Relaxed point defects in Dy2SnS5 (Pbam)

Each is one defect in a periodic cell, named by the atoms that it adds and removes. Nearby atoms may have rearranged, and its site needn't be the most stable one. Unless it was free, the lattice is the bulk crystal's, which may come from another functional.

Sn in place of one Dy atom (Dy31S80Sn17, charge -1), relaxed in r2SCAN:
128
Lattice="0 0 15.1735 -15.4759 0 0 -7.738 -11.3201 7.5867" pbc="T T T"
S -14.106 -2.2 1.912
S -6.354 -2.192 1.885
S -3.884 -0.014 1.896
S -12.909 -4.554 3.794
S -5.152 -4.555 3.779
Dy -15.674 -3.704 3.792
Dy -7.932 -3.681 3.776
Dy -11.806 -1.956 3.798
Dy -4.056 -1.965 3.794
S -9.035 -1.097 3.796
S -1.297 -1.121 3.797
S -20.637 -7.884 5.623
S -7.727 -5.6 5.62
S -12.977 -7.862 5.691
Sn -19.342 -5.678 5.683
S -15.465 -5.66 5.69
Sn -11.608 -5.654 5.694
S -10.247 -3.453 5.688
S -2.493 -3.469 5.692
S -14.101 -2.19 5.69
S -6.343 -2.192 5.686
S -11.603 0 5.7
Sn -7.724 -0.008 5.694
S -3.861 -0.006 5.694
S -21.842 -10.355 7.588
S -14.169 -10.209 7.587
Dy -11.391 -9.361 7.586
Dy -19.141 -9.341 7.585
Sn -7.539 -7.661 7.587
Dy -15.263 -7.619 7.587
S -18.022 -6.757 7.585
S -10.313 -6.738 7.585
S -5.17 -4.582 7.587
S -12.924 -4.547 7.588
Dy -15.676 -3.697 7.585
Dy -7.931 -3.741 7.584
Dy -11.803 -1.965 7.587
Dy -4.066 -1.977 7.588
S -9.019 -1.127 7.586
S -1.297 -1.11 7.585
S -19.317 -11.312 9.501
Sn -15.47 -11.319 9.483
Sn -7.75 -11.312 9.481
S -9.172 -9.16 9.54
S -16.836 -9.12 9.485
S -20.639 -7.881 9.548
S -12.977 -7.862 9.482
Sn -19.342 -5.677 9.49
S -15.466 -5.66 9.484
Sn -11.608 -5.654 9.478
S -10.248 -3.453 9.485
S -2.493 -3.469 9.483
S -14.101 -2.19 9.481
S -6.343 -2.192 9.486
S -11.603 0 9.472
Sn -7.722 -0.007 9.479
S -3.861 -0.005 9.479
S -7.729 -5.599 9.553
S -21.914 -10.209 11.378
S -14.171 -10.208 11.383
Dy -11.407 -9.37 11.382
Dy -19.119 -9.348 11.39
Dy -15.262 -7.618 11.384
Dy -7.538 -7.605 11.356
S -10.313 -6.769 11.379
S -18.007 -6.747 11.395
S -12.909 -4.555 11.381
S -5.153 -4.553 11.395
Dy -15.674 -3.704 11.379
Dy -7.934 -3.678 11.395
Dy -11.807 -1.957 11.375
Dy -4.056 -1.964 11.381
S -9.035 -1.096 11.373
S -1.297 -1.12 11.374
Sn -7.739 -11.313 13.273
S -16.839 -9.128 13.284
S -9.115 -9.122 13.286
S -20.708 -7.854 13.282
S -12.974 -7.857 13.283
Sn -19.332 -5.66 13.28
S -15.459 -5.66 13.282
Sn -11.602 -5.653 13.276
S -7.738 -5.66 13.281
S -2.483 -3.463 13.28
S -10.241 -3.449 13.282
S -14.106 -2.2 13.259
S -6.354 -2.194 13.29
Sn -7.732 0.001 13.277
S -3.883 -0.014 13.279
S -21.911 -10.209 15.173
S -14.167 -10.206 15.174
Dy -19.146 -9.354 15.172
Dy -11.397 -9.362 15.172
Dy -15.265 -7.617 15.174
Dy -7.532 -7.618 15.174
S -18.029 -6.766 15.172
S -10.304 -6.762 15.172
S -5.163 -4.556 15.174
S -12.901 -4.54 15.173
Dy -15.664 -3.697 15.172
Dy -7.939 -3.704 15.172
Dy -4.06 -1.964 15.174
Dy -11.837 -1.922 15.173
S -9.037 -1.107 15.172
S -1.302 -1.118 15.172
Sn -7.738 -11.312 17.072
S -16.838 -9.128 17.063
S -9.114 -9.122 17.06
S -20.707 -7.854 17.064
S -12.974 -7.857 17.064
Sn -19.331 -5.66 17.065
S -15.458 -5.659 17.064
Sn -11.603 -5.652 17.07
S -7.738 -5.66 17.064
S -2.482 -3.463 17.066
S -10.241 -3.45 17.063
S -18.006 -6.746 18.949
S -21.913 -10.21 18.97
S -14.17 -10.21 18.965
Dy -11.405 -9.369 18.962
Dy -19.117 -9.348 18.953
Dy -15.261 -7.618 18.965
Dy -7.536 -7.606 18.991
S -10.312 -6.768 18.965
S -19.319 -11.312 20.844
S -9.169 -9.159 20.802
Sn -7.749 -11.312 20.865
S -16.835 -9.121 20.863
